Relaxed structures from a DFT study of B on Si's site next to interstitial H in SiC (P63mc)

They can include metastable forms and reference structures, such as a clean host or a free molecule. Learned potentials proposed many of the starting structures, and made any amorphous part.

A periodic cell (BC200HSi199), relaxed in r2SCAN:
401
Lattice="15.3894 0 0 -7.6947 13.3276 0 0 0 20.1543" pbc="T T T"
Si 12.311 -0.001 0.001
Si -1.538 2.665 0.001
Si 1.543 2.662 0
Si 7.69 2.662 0
Si 10.771 2.665 0.001
Si -3.078 5.333 0.001
Si 0 5.332 0.001
Si 3.078 5.331 -0.002
Si 6.155 5.331 -0.002
Si 9.233 5.332 0.001
Si -4.616 8.002 0
Si -1.54 8.002 0
Si 1.538 7.997 -0.002
Si 4.617 7.997 -0.001
Si 7.695 7.997 -0.002
Si 3.077 10.662 -0.002
Si 6.156 10.662 -0.002
Si -7.69 13.326 0
Si 1.533 13.326 0
C 12.311 -0.001 1.89
C 1.557 2.642 1.889
C 7.676 2.642 1.889
C -1.535 2.663 1.89
C 4.617 2.665 1.882
C 10.768 2.663 1.89
C -3.078 5.336 1.89
C 0.001 5.332 1.89
C 3.079 5.329 1.888
C 6.155 5.329 1.888
C 9.232 5.332 1.89
C -4.606 8.024 1.889
C -1.55 8.024 1.889
C 1.537 7.999 1.888
C 4.617 7.997 1.888
C 7.696 7.999 1.888
C -6.156 10.663 1.882
C -0.001 10.663 1.882
C 3.075 10.663 1.888
C 6.158 10.663 1.888
C -3.078 10.797 1.864
C -7.666 13.324 1.889
C -4.5 13.261 1.864
C -1.656 13.261 1.864
C 1.509 13.324 1.889
B -3.078 12.439 2.006
Si 3.113 1.733 2.507
Si 6.12 1.733 2.507
Si 0.009 1.772 2.518
Si 9.224 1.772 2.518
Si 12.311 1.777 2.519
Si -1.539 4.443 2.519
Si 1.545 4.432 2.518
Si 4.617 4.438 2.518
Si 7.688 4.432 2.518
Si 10.772 4.443 2.519
Si -3.078 7.119 2.518
Si -0.006 7.119 2.518
Si 3.076 7.107 2.518
Si 6.157 7.107 2.518
Si 9.239 7.119 2.518
Si -4.596 9.826 2.507
Si -1.56 9.826 2.507
Si 1.535 9.776 2.518
Si 4.617 9.775 2.518
Si 7.698 9.776 2.518
Si -6.1 12.431 2.507
Si -0.056 12.431 2.507
Si 3.065 12.439 2.518
Si 6.168 12.439 2.518
H -3.078 12.439 3.57
C 0.001 1.777 4.414
C 3.081 1.765 4.413
C 6.152 1.765 4.413
C 9.232 1.777 4.414
C 12.311 1.777 4.414
C -1.539 4.443 4.414
C 1.54 4.44 4.414
C 4.617 4.438 4.414
C 7.693 4.44 4.414
C 10.772 4.443 4.414
C -3.078 7.109 4.414
C -0.002 7.111 4.414
C 3.077 7.108 4.414
C 6.156 7.108 4.414
C 9.235 7.111 4.414
C -4.608 9.783 4.413
C -1.549 9.783 4.413
C 1.534 9.776 4.414
C 4.617 9.775 4.414
C 7.699 9.776 4.414
C -6.143 12.443 4.413
C -0.013 12.443 4.413
C 3.075 12.44 4.414
C 6.158 12.44 4.414
C -3.078 12.439 4.659
Si 0.004 0 5.034
Si 9.23 0 5.034
Si 12.311 0 5.035
Si -1.538 2.665 5.037
Si 1.541 2.663 5.034
Si 4.617 2.659 5.037
Si 7.692 2.663 5.034
Si 10.772 2.665 5.037
Si -3.078 5.332 5.037
Si 0 5.331 5.035
Si 3.078 5.329 5.037
Si 6.155 5.329 5.037
Si 9.233 5.331 5.035
Si -4.615 8 5.034
Si -1.541 8 5.034
Si 1.537 7.998 5.037
Si 4.617 7.997 5.036
Si 7.696 7.998 5.037
Si -6.15 10.666 5.037
Si -0.006 10.666 5.037
Si 3.076 10.663 5.037
Si 6.157 10.663 5.037
Si 3.055 0.013 5.096
Si 6.178 0.013 5.096
Si -3.078 10.636 5.096
C 0.001 0 6.927
C 9.233 0 6.927
C 12.311 0 6.925
C -1.539 2.666 6.926
C 1.539 2.665 6.927
C 4.617 2.664 6.929
C 7.694 2.665 6.927
C 10.772 2.666 6.926
C -3.078 5.332 6.926
C 0 5.332 6.925
C 3.078 5.331 6.926
C 6.155 5.331 6.926
C 9.233 5.332 6.925
C -4.616 7.997 6.927
C -1.54 7.997 6.927
C 1.538 7.997 6.926
C 4.617 7.997 6.926
C 7.695 7.997 6.926
C -6.154 10.663 6.929
C -0.002 10.663 6.929
C 3.077 10.662 6.926
C 6.156 10.662 6.926
C 3.065 0.007 6.97
C 6.168 0.007 6.97
C -3.078 10.648 6.97
Si 1.53 0.894 7.577
Si 4.617 0.893 7.577
Si 7.703 0.894 7.577
Si 10.773 0.888 7.556
Si 13.85 0.888 7.556
Si 0 3.555 7.556
Si 3.077 3.554 7.558
Si 6.156 3.554 7.558
Si 9.233 3.555 7.556
Si 12.311 3.554 7.557
Si -1.538 6.22 7.556
Si 1.539 6.22 7.556
Si 4.617 6.22 7.557
Si 7.694 6.22 7.556
Si 10.772 6.22 7.556
Si -3.078 8.875 7.577
Si -0.001 8.885 7.558
Si 3.077 8.885 7.557
Si 6.156 8.885 7.557
Si 9.234 8.885 7.558
Si -4.62 11.549 7.577
Si -1.536 11.549 7.577
Si 1.539 11.551 7.558
Si 4.617 11.551 7.556
Si 7.694 11.551 7.558
C 1.533 0.892 9.467
C 4.617 0.89 9.467
C 7.7 0.892 9.467
C 10.773 0.889 9.453
C 13.849 0.889 9.453
C -0.001 3.555 9.453
C 3.077 3.554 9.455
C 6.156 3.554 9.455
C 9.234 3.555 9.453
C 12.311 3.554 9.453
C -1.539 6.219 9.453
C 1.539 6.22 9.452
C 4.617 6.22 9.453
C 7.695 6.22 9.452
C 10.772 6.219 9.453
C -3.078 8.879 9.467
C -0.001 8.885 9.455
C 3.078 8.885 9.453
C 6.156 8.885 9.453
C 9.234 8.885 9.455
C -4.619 11.55 9.467
C -1.538 11.55 9.467
C 1.539 11.551 9.455
C 4.617 11.551 9.452
C 7.694 11.551 9.455
Si 3.075 0.002 10.084
Si 6.158 0.002 10.084
Si 9.237 0 10.081
Si 12.311 0 10.076
Si 15.386 0 10.081
Si -1.54 2.666 10.076
Si 1.537 2.668 10.081
Si 4.617 2.668 10.081
Si 7.696 2.668 10.081
Si 10.773 2.666 10.076
Si -3.078 5.331 10.076
Si 0 5.331 10.076
Si 3.077 5.332 10.076
Si 6.156 5.332 10.076
Si 9.233 5.331 10.076
Si -1.538 7.994 10.081
Si 1.539 7.996 10.076
Si 4.617 7.997 10.076
Si 7.694 7.996 10.076
Si 10.771 7.994 10.081
Si -3.078 10.659 10.084
Si 0.002 10.661 10.081
Si 3.078 10.662 10.076
Si 6.155 10.662 10.076
Si 9.231 10.661 10.081
C 3.076 0.001 11.97
C 6.157 0.001 11.97
C 9.235 0 11.969
C 12.311 0 11.966
C 15.387 0 11.969
C -1.539 2.666 11.966
C 1.538 2.668 11.969
C 4.617 2.668 11.968
C 7.695 2.668 11.969
C 10.773 2.666 11.966
C -3.078 5.331 11.966
C 0 5.331 11.966
C 3.077 5.332 11.965
C 6.156 5.332 11.965
C 9.233 5.331 11.966
C -1.538 7.995 11.969
C 1.539 7.996 11.965
C 4.617 7.997 11.965
C 7.694 7.996 11.965
C 10.771 7.995 11.969
C -3.078 10.661 11.97
C 0.001 10.661 11.968
C 3.078 10.662 11.965
C 6.155 10.662 11.965
C 9.232 10.661 11.968
Si -0.001 1.778 12.597
Si 3.077 1.779 12.597
Si 6.156 1.779 12.597
Si 9.234 1.778 12.597
Si 12.311 1.777 12.597
Si -1.539 4.443 12.597
Si 1.539 4.444 12.598
Si 4.617 4.445 12.596
Si 7.695 4.444 12.598
Si 10.772 4.443 12.597
Si -3.078 7.107 12.597
Si 0.001 7.108 12.598
Si 3.078 7.108 12.596
Si 6.155 7.108 12.596
Si 9.232 7.108 12.598
Si -4.618 9.772 12.597
Si -1.538 9.772 12.597
Si 1.54 9.773 12.596
Si 4.617 9.773 12.596
Si 7.693 9.773 12.596
Si -6.158 12.439 12.597
Si -3.078 12.439 12.597
Si 0.002 12.439 12.597
Si 3.079 12.439 12.598
Si 6.154 12.439 12.598
C -0.001 1.778 14.493
C 3.077 1.779 14.49
C 6.156 1.779 14.49
C 9.234 1.778 14.493
C 12.311 1.777 14.493
C -1.539 4.443 14.493
C 1.539 4.444 14.493
C 4.617 4.445 14.49
C 7.695 4.444 14.493
C 10.772 4.443 14.493
C -3.078 7.108 14.493
C 0.001 7.108 14.493
C 3.078 7.108 14.491
C 6.155 7.108 14.491
C 9.233 7.108 14.493
C -4.618 9.773 14.49
C -1.538 9.773 14.49
C 1.541 9.773 14.49
C 4.617 9.773 14.491
C 7.692 9.773 14.49
C -6.158 12.439 14.49
C -3.078 12.439 14.489
C 0.001 12.439 14.49
C 3.079 12.439 14.493
C 6.155 12.439 14.493
Si -0.001 0 15.114
Si 3.077 0.001 15.109
Si 6.156 0.001 15.109
Si 9.234 0 15.114
Si 12.311 0 15.117
Si -1.539 2.666 15.117
Si 1.538 2.666 15.114
Si 4.617 2.669 15.111
Si 7.695 2.666 15.114
Si 10.772 2.666 15.117
Si -3.078 5.331 15.117
Si 0 5.331 15.116
Si 3.078 5.332 15.115
Si 6.155 5.332 15.115
Si 9.233 5.331 15.116
Si -4.618 7.996 15.114
Si -1.539 7.996 15.114
Si 1.54 7.996 15.115
Si 4.617 7.997 15.114
Si 7.694 7.996 15.115
Si -3.078 10.661 15.109
Si 0.002 10.661 15.111
Si 3.078 10.662 15.115
Si 6.155 10.662 15.115
Si 9.231 10.661 15.111
C -0.001 0 17.003
C 3.077 0.001 16.994
C 6.156 0.001 16.994
C 9.234 0 17.003
C 12.311 0 17.006
C -1.539 2.666 17.007
C 1.539 2.666 17.003
C 4.617 2.669 16.997
C 7.695 2.666 17.003
C 10.772 2.666 17.007
C -3.078 5.331 17.007
C -0.001 5.331 17.006
C 3.078 5.332 17.004
C 6.156 5.332 17.004
C 9.234 5.331 17.006
C -4.617 7.997 17.003
C -1.539 7.997 17.003
C 1.539 7.996 17.004
C 4.617 7.997 17.004
C 7.694 7.996 17.004
C -3.078 10.661 16.994
C 0.003 10.66 16.997
C 3.078 10.662 17.004
C 6.155 10.662 17.004
C 9.23 10.66 16.997
Si 1.539 0.888 17.629
Si 4.617 0.892 17.618
Si 7.694 0.888 17.629
Si 10.772 0.888 17.637
Si 13.851 0.888 17.637
Si 0 3.554 17.637
Si 3.078 3.555 17.632
Si 6.155 3.555 17.632
Si 9.233 3.554 17.637
Si 12.311 3.554 17.637
Si -1.539 6.22 17.637
Si 1.539 6.22 17.635
Si 4.617 6.22 17.634
Si 7.694 6.22 17.635
Si 10.772 6.22 17.637
Si -3.078 8.886 17.629
Si 0 8.885 17.632
Si 3.078 8.885 17.634
Si 6.155 8.885 17.634
Si 9.233 8.885 17.632
Si -4.62 11.549 17.618
Si -1.536 11.549 17.618
Si 1.539 11.55 17.632
Si 4.617 11.551 17.635
Si 7.694 11.55 17.632
C 1.541 0.887 19.527
C 4.617 0.893 19.504
C 7.692 0.887 19.527
C 10.77 0.887 19.533
C 13.852 0.887 19.533
C 0.002 3.553 19.533
C 3.078 3.554 19.528
C 6.155 3.554 19.528
C 9.231 3.553 19.533
C 12.311 3.554 19.533
C -1.539 6.222 19.533
C 1.539 6.22 19.531
C 4.617 6.22 19.53
C 7.694 6.22 19.531
C 10.772 6.222 19.533
C -3.078 8.888 19.527
C 0 8.886 19.528
C 3.078 8.885 19.53
C 6.155 8.885 19.53
C 9.233 8.886 19.528
C -4.621 11.549 19.504
C -1.536 11.549 19.504
C 1.538 11.55 19.528
C 4.617 11.55 19.531
C 7.695 11.55 19.528
Si 4.617 2.664 20.146
Si -6.155 10.663 20.146
Si -3.078 10.67 20.123
Si -0.002 10.663 20.146
Si -4.61 13.324 20.123
Si -1.546 13.324 20.123

A periodic cell (BC200HSi199, charge -1, net moment 1 μB), relaxed in r2SCAN:
401
Lattice="15.3894 0 0 -7.6947 13.3276 0 0 0 20.1543" pbc="T T T"
Si 0.012 0.001 -0.001
Si 9.22 0.001 -0.001
Si 12.311 0 0.001
Si -1.537 2.664 0.001
Si 1.544 2.655 -0.001
Si 7.688 2.655 -0.001
Si 10.769 2.664 0.001
Si -3.078 5.334 0.001
Si 0 5.332 0.001
Si 3.077 5.328 0
Si 6.156 5.328 0
Si 9.233 5.332 0.001
Si -4.611 8.008 -0.001
Si -1.546 8.008 -0.001
Si 1.535 7.998 0
Si 4.616 7.997 -0.001
Si 7.697 7.998 0
Si 3.075 10.664 0
Si 6.158 10.664 0
C 1.555 2.645 1.89
C 7.678 2.645 1.89
C -1.536 2.664 1.89
C 4.616 2.66 1.885
C 10.768 2.664 1.89
C -3.078 5.336 1.89
C 0.001 5.332 1.89
C 3.079 5.329 1.889
C 6.154 5.329 1.889
C 9.232 5.332 1.89
C -4.608 8.022 1.89
C -1.549 8.022 1.89
C 1.537 8 1.889
C 4.616 7.997 1.889
C 7.695 8 1.889
C -6.151 10.665 1.885
C -0.005 10.665 1.885
C 3.074 10.662 1.889
C 6.158 10.662 1.889
C -3.078 10.77 1.861
B -3.078 12.44 1.86
C -7.669 13.324 1.89
C -4.524 13.274 1.861
C -1.633 13.274 1.861
C 1.512 13.324 1.89
C 4.616 13.326 1.89
Si 3.106 1.722 2.508
Si 6.126 1.722 2.508
Si 0.012 1.77 2.515
Si 9.221 1.77 2.515
Si 12.311 1.777 2.517
Si -1.539 4.443 2.517
Si 1.545 4.43 2.515
Si 4.616 4.432 2.517
Si 7.688 4.43 2.515
Si 10.772 4.443 2.517
Si -3.078 7.123 2.515
Si -0.008 7.12 2.515
Si 3.075 7.107 2.517
Si 6.157 7.107 2.517
Si 9.241 7.12 2.515
Si -4.583 9.827 2.508
Si -1.574 9.827 2.508
Si 1.529 9.78 2.517
Si 4.616 9.776 2.517
Si 7.704 9.78 2.517
Si -6.093 12.443 2.508
Si -0.063 12.443 2.508
Si 3.063 12.44 2.515
Si 6.169 12.44 2.515
H -3.078 12.44 3.558
C 0.001 1.776 4.414
C 3.082 1.767 4.418
C 6.151 1.767 4.418
C 9.232 1.777 4.414
C 12.311 1.777 4.414
C -1.54 4.443 4.414
C 1.539 4.44 4.413
C 4.616 4.439 4.415
C 7.693 4.44 4.413
C 10.772 4.443 4.414
C -3.078 7.11 4.414
C -0.002 7.111 4.413
C 3.077 7.108 4.414
C 6.156 7.108 4.414
C 9.235 7.111 4.413
C -4.61 9.783 4.418
C -1.546 9.783 4.418
C 1.535 9.776 4.415
C 4.616 9.775 4.414
C 7.698 9.776 4.415
C -6.145 12.441 4.418
C -0.012 12.441 4.418
C 3.075 12.44 4.413
C 6.158 12.44 4.413
C -3.078 12.44 4.648
Si 12.311 0 5.033
Si -1.538 2.665 5.034
Si 1.543 2.661 5.033
Si 4.616 2.658 5.037
Si 7.689 2.661 5.033
Si 10.77 2.665 5.034
Si -3.078 5.334 5.034
Si 0 5.332 5.033
Si 3.078 5.329 5.034
Si 6.155 5.329 5.034
Si 9.232 5.332 5.033
Si -4.616 8.004 5.033
Si -1.541 8.004 5.033
Si 1.536 7.999 5.034
Si 4.616 7.997 5.034
Si 7.696 7.999 5.034
Si -6.149 10.667 5.037
Si -0.008 10.667 5.037
Si 3.075 10.663 5.034
Si 6.158 10.663 5.034
Si -7.688 13.326 5.033
Si 1.532 13.326 5.033
Si 3.064 0.008 5.09
Si 6.169 0.008 5.091
Si -3.078 10.647 5.09
C 0 0.001 6.929
C 9.233 0.001 6.929
C 12.311 0 6.925
C -1.539 2.666 6.926
C 1.538 2.665 6.929
C 4.616 2.665 6.932
C 7.695 2.665 6.929
C 10.772 2.666 6.926
C -3.078 5.332 6.926
C 0 5.332 6.925
C 3.077 5.331 6.927
C 6.155 5.331 6.927
C 9.233 5.332 6.925
C -4.617 7.997 6.929
C -1.54 7.997 6.929
C 1.538 7.997 6.927
C 4.616 7.997 6.926
C 7.695 7.997 6.926
C -6.155 10.663 6.932
C -0.002 10.663 6.932
C 3.077 10.663 6.927
C 6.156 10.663 6.927
C 3.064 0.008 6.971
C 6.169 0.008 6.972
C -3.078 10.647 6.971
Si 1.531 0.893 7.575
Si 4.616 0.891 7.575
Si 7.702 0.893 7.575
Si 10.772 0.888 7.555
Si 13.85 0.888 7.555
Si 0 3.555 7.555
Si 3.077 3.553 7.558
Si 6.156 3.553 7.558
Si 9.233 3.555 7.555
Si 12.311 3.554 7.555
Si -1.539 6.22 7.555
Si 1.538 6.22 7.555
Si 4.616 6.219 7.555
Si 7.694 6.22 7.555
Si 10.771 6.22 7.555
Si -3.078 8.877 7.575
Si -0.002 8.886 7.558
Si 3.077 8.886 7.555
Si 6.156 8.886 7.555
Si 9.234 8.886 7.558
Si -4.619 11.55 7.575
Si -1.537 11.55 7.575
Si 1.538 11.552 7.558
Si 4.616 11.551 7.555
Si 7.695 11.552 7.558
C 1.532 0.892 9.467
C 4.616 0.891 9.468
C 7.7 0.892 9.467
C 10.773 0.889 9.453
C 13.849 0.889 9.453
C -0.001 3.555 9.453
C 3.076 3.554 9.455
C 6.156 3.554 9.455
C 9.234 3.555 9.453
C 12.311 3.554 9.453
C -1.539 6.219 9.453
C 1.538 6.22 9.452
C 4.616 6.22 9.452
C 7.694 6.22 9.452
C 10.772 6.219 9.453
C -3.078 8.878 9.467
C -0.001 8.885 9.455
C 3.077 8.886 9.452
C 6.155 8.886 9.452
C 9.234 8.885 9.455
C -4.619 11.55 9.468
C -1.538 11.55 9.468
C 1.539 11.552 9.455
C 4.616 11.551 9.452
C 7.694 11.552 9.455
Si 3.075 0.002 10.083
Si 6.158 0.002 10.083
Si 9.236 0.001 10.081
Si 12.311 0.001 10.076
Si 15.386 0.001 10.081
Si -1.54 2.666 10.076
Si 1.536 2.668 10.081
Si 4.616 2.668 10.08
Si 7.696 2.668 10.081
Si 10.772 2.666 10.076
Si -3.078 5.331 10.076
Si -0.001 5.331 10.076
Si 3.077 5.332 10.076
Si 6.156 5.332 10.076
Si 9.233 5.331 10.076
Si -1.538 7.994 10.081
Si 1.538 7.997 10.076
Si 4.616 7.997 10.075
Si 7.694 7.997 10.076
Si 10.771 7.994 10.081
Si -3.078 10.66 10.083
Si 0.001 10.662 10.08
Si 3.078 10.663 10.076
Si 6.155 10.663 10.076
Si 9.232 10.662 10.08
C 3.076 0.001 11.97
C 6.157 0.001 11.97
C 9.235 0 11.969
C 12.311 0 11.966
C 15.387 0 11.969
C -1.54 2.666 11.966
C 1.538 2.668 11.969
C 4.616 2.668 11.968
C 7.695 2.668 11.969
C 10.772 2.666 11.966
C -3.078 5.331 11.966
C -0.001 5.331 11.966
C 3.077 5.332 11.965
C 6.156 5.332 11.965
C 9.233 5.331 11.966
C -1.538 7.995 11.969
C 1.539 7.996 11.965
C 4.616 7.997 11.965
C 7.694 7.996 11.965
C 10.771 7.995 11.969
C -3.078 10.661 11.97
C 0.001 10.661 11.968
C 3.078 10.662 11.965
C 6.154 10.662 11.965
C 9.231 10.661 11.968
Si -0.001 1.778 12.598
Si 3.077 1.779 12.598
Si 6.156 1.779 12.598
Si 9.234 1.778 12.598
Si 12.311 1.777 12.598
Si -1.539 4.443 12.598
Si 1.538 4.444 12.598
Si 4.616 4.445 12.596
Si 7.694 4.444 12.598
Si 10.772 4.443 12.598
Si -3.078 7.108 12.598
Si 0 7.108 12.598
Si 3.078 7.109 12.596
Si 6.155 7.109 12.596
Si 9.232 7.108 12.598
Si -4.618 9.773 12.598
Si -1.538 9.773 12.598
Si 1.54 9.773 12.596
Si 4.616 9.774 12.596
Si 7.692 9.773 12.596
Si -6.158 12.439 12.598
Si -3.078 12.44 12.598
Si 0.001 12.439 12.598
Si 3.078 12.439 12.598
Si 6.154 12.439 12.598
C -0.001 1.778 14.492
C 3.077 1.779 14.489
C 6.156 1.779 14.489
C 9.234 1.778 14.492
C 12.311 1.777 14.493
C -1.539 4.443 14.493
C 1.538 4.444 14.492
C 4.616 4.446 14.489
C 7.694 4.444 14.492
C 10.772 4.443 14.493
C -3.078 7.108 14.492
C 0.001 7.108 14.492
C 3.078 7.109 14.491
C 6.155 7.109 14.491
C 9.232 7.108 14.492
C -4.619 9.773 14.489
C -1.538 9.773 14.489
C 1.541 9.772 14.489
C 4.616 9.774 14.491
C 7.691 9.772 14.489
C -6.158 12.439 14.489
C -3.078 12.44 14.488
C 0.001 12.439 14.489
C 3.078 12.439 14.492
C 6.154 12.439 14.492
Si -0.001 0 15.116
Si 3.077 0.001 15.112
Si 6.156 0.001 15.112
Si 9.233 0 15.116
Si 12.311 0 15.118
Si -1.539 2.666 15.118
Si 1.539 2.666 15.116
Si 4.616 2.669 15.112
Si 7.694 2.666 15.116
Si 10.772 2.666 15.118
Si -3.078 5.332 15.118
Si 0 5.332 15.118
Si 3.078 5.332 15.116
Si 6.155 5.332 15.116
Si 9.233 5.332 15.118
Si -4.618 7.997 15.116
Si -1.539 7.997 15.116
Si 1.539 7.997 15.116
Si 4.616 7.997 15.116
Si 7.693 7.997 15.116
Si -3.078 10.662 15.112
Si 0.002 10.661 15.112
Si 3.078 10.662 15.116
Si 6.155 10.662 15.116
Si 9.231 10.661 15.112
C -0.001 0 17.002
C 3.076 0.001 16.993
C 6.156 0.001 16.993
C 9.234 0 17.002
C 12.311 0.001 17.006
C -1.539 2.666 17.006
C 1.539 2.667 17.002
C 4.616 2.671 16.993
C 7.694 2.667 17.002
C 10.772 2.666 17.006
C -3.078 5.332 17.006
C -0.001 5.331 17.006
C 3.077 5.332 17.004
C 6.155 5.332 17.004
C 9.233 5.331 17.006
C -4.618 7.997 17.002
C -1.539 7.997 17.002
C 1.539 7.997 17.004
C 4.616 7.997 17.004
C 7.694 7.997 17.004
C -3.078 10.662 16.993
C 0.003 10.66 16.993
C 3.078 10.662 17.004
C 6.155 10.662 17.004
C 9.229 10.66 16.993
Si 1.54 0.888 17.636
Si 4.616 0.893 17.623
Si 7.692 0.888 17.636
Si 10.77 0.888 17.639
Si 13.852 0.888 17.639
Si 0.001 3.553 17.639
Si 3.078 3.553 17.635
Si 6.154 3.553 17.635
Si 9.231 3.553 17.639
Si 12.311 3.554 17.639
Si -1.539 6.222 17.639
Si 1.539 6.22 17.637
Si 4.616 6.22 17.636
Si 7.694 6.22 17.637
Si 10.772 6.222 17.639
Si -3.078 8.888 17.636
Si -0.001 8.887 17.635
Si 3.077 8.886 17.636
Si 6.155 8.886 17.636
Si 9.234 8.887 17.635
Si -4.621 11.549 17.623
Si -1.536 11.549 17.623
Si 1.537 11.551 17.635
Si 4.616 11.551 17.637
Si 7.696 11.551 17.635
C 1.544 0.886 19.522
C 4.616 0.903 19.497
C 7.688 0.886 19.522
C 10.77 0.887 19.533
C 13.852 0.887 19.533
C 0.002 3.553 19.533
C 3.078 3.555 19.528
C 6.155 3.555 19.528
C 9.23 3.553 19.533
C 12.311 3.554 19.533
C -1.539 6.223 19.533
C 1.539 6.22 19.531
C 4.616 6.22 19.531
C 7.693 6.22 19.531
C 10.772 6.223 19.533
C -3.078 8.892 19.522
C 0 8.886 19.528
C 3.077 8.886 19.531
C 6.155 8.886 19.531
C 9.233 8.886 19.528
C -4.63 11.544 19.497
C -1.527 11.544 19.497
C 1.539 11.551 19.528
C 4.616 11.55 19.531
C 7.694 11.551 19.528
Si 4.616 2.659 20.148
Si -6.151 10.666 20.148
Si -3.078 10.7 20.147
Si -0.006 10.666 20.148
Si -4.585 13.31 20.147
Si -1.572 13.31 20.147
